Relaxed point defects in UZr2C3 (Fddd)

Each is one defect in a periodic cell, named by the atoms that it adds and removes. Nearby atoms may have rearranged, and its site needn't be the most stable one. Unless it was free, the lattice is the bulk crystal's, which may come from another functional.

One C vacancy (C35U12Zr24, net moment 3.2 μB), relaxed in r2SCAN:
71
Lattice="0 9.5915 0 0 -4.7957 -10.1575 -10.2192 4.7957 0" pbc="T T T"
U -5.937 1.244 -9.354
C -5.958 -1.153 -9.321
C -2.546 -1.224 -9.329
Zr -9.366 1.207 -9.3
Zr -2.532 1.193 -9.283
C -9.356 3.617 -9.334
C -2.558 3.611 -9.318
U -9.346 5.987 -9.319
U -2.563 5.987 -9.307
Zr -5.95 6.103 -9.296
C -9.353 8.375 -9.338
Zr -4.248 -1.183 -7.643
Zr -0.85 -1.201 -7.599
C -7.651 1.216 -7.633
C -4.239 1.21 -7.613
C -0.833 1.196 -7.615
Zr -7.725 3.581 -7.591
Zr -0.833 3.599 -7.643
C -7.659 5.995 -7.629
C -4.255 5.987 -7.629
C -0.852 5.996 -7.617
Zr -7.66 8.415 -7.602
Zr -4.164 3.571 -7.528
Zr -5.958 5.988 -5.953
C -2.559 -1.224 -5.897
U -5.955 1.208 -5.934
Zr -2.545 1.189 -5.933
C -9.355 3.62 -5.919
C -5.958 3.566 -5.916
C -2.553 3.613 -5.907
U -9.367 6.004 -5.925
U -2.546 6.002 -5.918
C -9.37 8.372 -5.91
C -5.948 8.426 -5.91
Zr -9.365 10.785 -5.943
C -7.674 5.964 -4.267
C -4.25 6.02 -4.255
C -0.861 5.973 -4.252
C -7.661 10.819 -4.255
Zr -0.852 -1.195 -4.211
C -4.263 1.163 -4.245
C -0.849 1.224 -4.25
U -7.663 3.593 -4.23
Zr -4.259 3.59 -4.209
U -0.854 3.598 -4.232
Zr -7.664 8.393 -4.236
U -4.262 8.391 -4.233
Zr -2.566 1.191 -2.551
Zr -5.973 5.988 -2.587
Zr -9.369 10.795 -2.568
C -9.372 3.595 -2.544
C -5.965 3.594 -2.537
C -2.553 3.591 -2.539
Zr -9.38 5.987 -2.523
Zr -2.557 5.991 -2.51
C -9.362 8.395 -2.537
C -5.969 8.381 -2.548
C -2.593 8.387 -2.502
Zr -5.965 10.783 -2.509
Zr -7.723 8.371 -0.956
Zr -4.254 3.603 -0.868
Zr -0.857 8.389 -0.854
C -0.87 1.219 -0.825
U -7.669 3.61 -0.85
U -0.86 3.594 -0.846
C -7.663 5.974 -0.847
C -4.247 5.996 -0.846
C -0.842 5.967 -0.828
U -4.289 8.35 -0.82
C -4.264 10.745 -0.816
C -7.661 10.801 -0.827
